Relaxed structures: Ca3Bi2Sb

One point defect at a time was put into Ca3Bi2Sb: Ca-on-Sb antisite; Bi vacancy; Sb interstitial. The perfect cell has 36 atoms. Its lattice was held, and the atoms relaxed.

Ca3Bi2Sb (P-31m), relaxed in r2SCAN:
{"group": "P-31m", "cell": {"a": 8.372, "c": 6.749}, "sites": [["Bi", "2c", "1/3", "2/3", 0], ["Bi", "2d", "1/3", "2/3", 0.5], ["Ca", "6k", 0, 0.3258, 0.2502], ["Sb", "1a", 0, 0, 0], ["Sb", "1b", 0, 0, 0.5]]}

Ca3Bi2Sb (P-31m), relaxed in PBEsol:
{"group": "P-31m", "cell": {"a": 8.275, "c": 6.682}, "sites": [["Bi", "2c", "1/3", "2/3", 0], ["Bi", "2d", "1/3", "2/3", 0.5], ["Ca", "6k", 0, 0.3256, 0.2502], ["Sb", "1a", 0, 0, 0], ["Sb", "1b", 0, 0, 0.5]]}

Ca3Bi2Sb (P-31m), relaxed in r2SCAN+D3(BJ)-ATM:
{"group": "P-31m", "cell": {"a": 8.315, "c": 6.724}, "sites": [["Bi", "2c", "1/3", "2/3", 0], ["Bi", "2d", "1/3", "2/3", 0.5], ["Ca", "6k", 0, 0.326, 0.2502], ["Sb", "1a", 0, 0, 0], ["Sb", "1b", 0, 0, 0.5]]}

A neutral Ca-on-Sb antisite in Ca3Bi2Sb (P-31m), 36-atom cell, relaxed in r2SCAN:
36
Lattice="8.3717 0 6.7495 -4.1858 7.2501 6.7495 -4.1858 -7.2501 6.7495" pbc="T T T"
Sb 0.003 -0.006 2.722
Ca -2.525 4.374 4.445
Ca 1.241 -2.149 4.961
Ca -2.616 0.06 4.956
Ca 1.256 2.296 4.956
Ca -2.761 -4.744 5.076
Ca 5.489 0.019 5.076
Bi -4.167 -2.309 6.732
Bi 4.083 2.454 6.732
Bi 0.037 -4.721 6.755
Bi 4.07 -2.393 6.755
Sb -0.062 0.107 6.798
Ca -3.465 6.002 6.828
Ca -1.254 -2.253 8.423
Ca 2.578 -0.041 8.423
Ca -1.381 2.392 8.471
Bi -4.013 -2.383 9.973
Bi 4.07 2.284 9.973
Bi 0.065 -4.671 10.202
Bi 4.013 -2.392 10.202
Bi -4.176 2.463 10.151
Bi -0.045 4.848 10.151
Sb -0.047 0.082 10.296
Ca -2.826 0.045 11.825
Ca 1.374 2.47 11.825
Ca 1.333 -2.308 11.91
Sb -0.036 0.062 13.393
Bi -4.372 -2.301 13.467
Bi 4.178 2.636 13.467
Ca 2.762 -4.784 15.021
Ca -1.391 -2.228 15.24
Ca 2.625 0.09 15.24
Ca -1.303 2.256 15.295
Ca -5.235 0.198 15.431
Ca 2.446 4.633 15.431
Sb 0.072 -0.126 17.468

A neutral Ca-on-Sb antisite in Ca3Bi2Sb (P-31m), 36-atom cell, relaxed in PBEsol:
36
Lattice="8.2755 0 6.6824 -4.1377 7.1668 6.6824 -4.1377 -7.1668 6.6824" pbc="T T T"
Sb 0 -0.001 2.782
Ca -2.499 4.329 4.413
Ca 1.233 -2.136 4.918
Ca -2.6 0.069 4.918
Ca 1.24 2.286 4.918
Ca -2.723 -4.694 5.046
Ca 5.427 0.011 5.046
Bi 0.071 -4.68 6.682
Bi 4.018 -2.402 6.682
Sb -0.061 0.105 6.763
Ca -3.436 5.951 6.799
Ca -1.253 -2.28 8.309
Ca 2.601 -0.055 8.309
Ca -1.392 2.411 8.356
Bi -3.959 -2.343 9.88
Bi 4.009 2.257 9.88
Sb -0.046 0.08 10.03
Bi -4.125 2.428 10.044
Bi -0.04 4.786 10.044
Bi 0.081 -4.606 10.11
Bi 3.948 -2.373 10.11
Ca -2.736 0.049 11.682
Ca 1.325 2.394 11.682
Ca 1.288 -2.231 11.773
Bi -0.106 -4.722 13.348
Bi -4.308 -2.257 13.324
Bi 4.142 -2.269 13.348
Sb -0.038 0.065 13.269
Bi 4.108 2.602 13.324
Ca 2.737 -4.741 14.873
Ca -1.363 -2.177 15.095
Ca 2.566 0.091 15.095
Ca -1.262 2.186 15.176
Ca -5.169 0.204 15.29
Ca 2.407 4.578 15.29
Sb 0.07 -0.121 17.309

A neutral Ca-on-Sb antisite in Ca3Bi2Sb (P-31m), 36-atom cell, relaxed in r2SCAN+D3(BJ)-ATM:
36
Lattice="8.3149 0 6.7238 -4.1574 7.2009 6.7238 -4.1574 -7.2009 6.7238" pbc="T T T"
Sb 0.001 -0.002 2.719
Ca -2.507 4.343 4.436
Ca 1.232 -2.135 4.941
Ca -2.6 0.063 4.934
Ca 1.245 2.283 4.934
Ca -2.743 -4.711 5.064
Ca 5.451 0.019 5.064
Bi 0.043 -4.691 6.73
Bi 4.041 -2.383 6.73
Bi -4.137 -2.287 6.707
Bi 4.049 2.439 6.707
Sb -0.062 0.107 6.772
Ca -3.445 5.966 6.801
Ca -1.244 -2.243 8.387
Ca 2.564 -0.044 8.387
Ca -1.374 2.379 8.438
Bi -3.984 -2.363 9.934
Bi 4.038 2.268 9.934
Bi -4.146 2.445 10.114
Bi -0.044 4.813 10.114
Bi 0.065 -4.638 10.164
Bi 3.984 -2.375 10.164
Sb -0.047 0.08 10.243
Ca -2.804 0.043 11.779
Ca 1.365 2.449 11.779
Ca 1.323 -2.291 11.866
Sb -0.036 0.062 13.342
Bi -4.337 -2.288 13.416
Bi 4.15 2.612 13.416
Ca 2.741 -4.748 14.96
Ca -1.382 -2.211 15.182
Ca 2.605 0.092 15.182
Ca -1.289 2.233 15.246
Ca -5.201 0.195 15.37
Ca 2.431 4.601 15.37
Sb 0.07 -0.122 17.398

A neutral Bi vacancy in Ca3Bi2Sb (P-31m), 36-atom cell, relaxed in r2SCAN:
{"group": "R32", "cell": {"a": 14.5, "c": 20.248}, "sites": [["Bi", "3a", 0, 0, 0], ["Bi", "6c", 0, 0, 0.1707], ["Bi", "6c", 0, 0, 0.3368], ["Bi", "9d", 0, 0.3304, 0], ["Bi", "9e", 0, 0.3286, 0.5], ["Ca", "18f", 0.1024, 0.5539, 0.0767], ["Ca", "18f", 0.1064, 0.5554, 0.4159], ["Ca", "18f", 0.1091, 0.8855, 0.0842], ["Sb", "9d", 0, 0.6694, 0], ["Sb", "9e", 0, 0.6704, 0.5]]}

A neutral Bi vacancy in Ca3Bi2Sb (P-31m), 36-atom cell, relaxed in PBEsol:
{"group": "R32", "cell": {"a": 14.334, "c": 20.047}, "sites": [["Bi", "3a", 0, 0, 0], ["Bi", "6c", 0, 0, 0.1701], ["Bi", "6c", 0, 0, 0.3353], ["Bi", "9d", 0, 0.3305, 0], ["Bi", "9e", 0, 0.3286, 0.5], ["Ca", "18f", 0.1036, 0.5548, 0.077], ["Ca", "18f", 0.1063, 0.5555, 0.4163], ["Ca", "18f", 0.109, 0.8853, 0.0841], ["Sb", "9d", 0, 0.6694, 0], ["Sb", "9e", 0, 0.6703, 0.5]]}

A neutral Bi vacancy in Ca3Bi2Sb (P-31m), 36-atom cell, relaxed in r2SCAN+D3(BJ)-ATM:
{"group": "R32", "cell": {"a": 14.402, "c": 20.171}, "sites": [["Bi", "3a", 0, 0, 0], ["Bi", "6c", 0, 0, 0.1706], ["Bi", "6c", 0, 0, 0.3367], ["Bi", "9d", 0, 0.3304, 0], ["Bi", "9e", 0, 0.3286, 0.5], ["Ca", "18f", 0.1031, 0.5542, 0.077], ["Ca", "18f", 0.1064, 0.5554, 0.416], ["Ca", "18f", 0.1091, 0.8856, 0.0841], ["Sb", "9d", 0, 0.6694, 0], ["Sb", "9e", 0, 0.6704, 0.5]]}

A neutral Sb interstitial in Ca3Bi2Sb (P-31m), 36-atom cell, relaxed in r2SCAN:
37
Lattice="8.3717 0 6.7495 -4.1858 7.2501 6.7495 -4.1858 -7.2501 6.7495" pbc="T T T"
Sb -0.029 -0.05 3.434
Ca -2.853 -4.942 4.978
Ca 1.392 -2.365 5.035
Ca -2.744 0.023 5.035
Ca 5.549 -0.067 5.093
Ca 1.378 2.387 5.084
Ca -2.833 4.772 5.093
Sb 0.055 0.096 6.625
Bi 0.006 -4.791 6.728
Bi -4.152 -2.39 6.728
Bi 4.145 2.412 6.725
Bi 0.017 4.795 6.725
Bi 4.128 -2.426 6.799
Bi -4.165 2.362 6.799
Sb -2.631 -4.558 8.407
Ca -1.133 -1.962 8.465
Ca 2.712 0.018 8.465
Ca -1.34 2.358 8.465
Bi 0.015 -4.803 10.146
Bi -4.167 -2.389 10.146
Bi 4.151 2.399 10.149
Bi 0.002 4.794 10.149
Bi 4.148 -2.443 10.164
Bi -4.189 2.371 10.164
Sb 0.072 0.124 10.313
Ca 1.337 -2.366 11.854
Ca -2.718 -0.025 11.854
Ca 1.416 2.453 11.903
Sb 4.134 7.16 13.407
Sb 0.004 0.008 13.502
Ca 2.651 -5.001 15.179
Ca -1.383 -2.396 15.2
Ca -5.656 -0.205 15.179
Ca 2.684 0.027 15.217
Ca -1.319 2.338 15.217
Ca 2.788 4.828 15.207
Sb -0.042 -0.073 16.94

A neutral Sb interstitial in Ca3Bi2Sb (P-31m), 36-atom cell, relaxed in PBEsol:
37
Lattice="8.2755 0 6.6824 -4.1377 7.1668 6.6824 -4.1377 -7.1668 6.6824" pbc="T T T"
Sb -0.013 -0.023 3.372
Ca -2.804 -4.857 4.934
Ca 1.38 -2.324 4.987
Ca 5.498 -0.053 5.044
Ca -2.702 0.033 4.987
Ca 1.357 2.35 5.021
Ca -2.795 4.735 5.044
Sb 0.051 0.089 6.581
Bi 0.025 -4.744 6.666
Bi -4.121 -2.35 6.666
Bi 4.092 -2.391 6.732
Bi -4.117 2.348 6.732
Bi 4.072 2.384 6.655
Bi 0.028 4.719 6.655
Sb -2.646 -4.584 8.329
Ca -1.147 -1.987 8.359
Ca 2.673 0.016 8.384
Ca -1.322 2.323 8.384
Bi 0.022 -4.763 10.033
Bi -4.136 -2.363 10.033
Bi 4.103 -2.4 10.059
Bi -4.13 2.353 10.059
Bi 4.078 2.379 10.059
Bi 0.021 4.721 10.059
Sb 0.06 0.103 10.191
Ca 1.317 -2.343 11.73
Ca -2.688 -0.031 11.73
Ca 1.388 2.403 11.795
Sb 4.11 7.119 13.302
Sb 0.002 0.003 13.368
Ca 2.569 -4.906 15.031
Ca -5.533 -0.228 15.031
Ca -1.362 -2.359 15.051
Ca 2.65 0.034 15.065
Ca -1.296 2.312 15.065
Ca 2.764 4.787 15.055
Sb -0.036 -0.061 16.782

A neutral Sb interstitial in Ca3Bi2Sb (P-31m), 36-atom cell, relaxed in r2SCAN+D3(BJ)-ATM:
37
Lattice="8.3149 0 6.7238 -4.1574 7.2009 6.7238 -4.1574 -7.2009 6.7238" pbc="T T T"
Sb -0.027 -0.046 3.417
Ca -2.829 -4.9 4.96
Ca 1.385 -2.349 5.016
Ca -2.727 0.025 5.016
Ca 5.511 -0.063 5.072
Ca 1.37 2.372 5.059
Ca -2.81 4.741 5.072
Sb 0.054 0.094 6.601
Bi 0.014 -4.761 6.704
Bi -4.13 -2.368 6.704
Bi 4.111 2.396 6.699
Bi 0.019 4.758 6.699
Bi 4.102 -2.407 6.775
Bi -4.136 2.349 6.775
Sb -2.624 -4.545 8.373
Ca -1.13 -1.957 8.432
Ca 2.69 0.018 8.433
Ca -1.33 2.339 8.433
Bi 0.02 -4.775 10.104
Bi -4.145 -2.37 10.104
Bi 4.12 -2.422 10.124
Bi -4.157 2.357 10.124
Bi 4.117 2.385 10.112
Bi 0.007 4.758 10.112
Sb 0.069 0.12 10.274
Ca 1.329 -2.353 11.809
Ca -2.702 -0.026 11.809
Ca 1.406 2.435 11.862
Sb 4.109 7.118 13.359
Sb 0.004 0.007 13.451
Ca 2.62 -4.96 15.121
Ca -1.373 -2.378 15.141
Ca -5.606 -0.211 15.121
Ca 2.77 4.798 15.149
Ca 2.667 0.027 15.16
Ca -1.31 2.323 15.16
Sb -0.04 -0.07 16.878
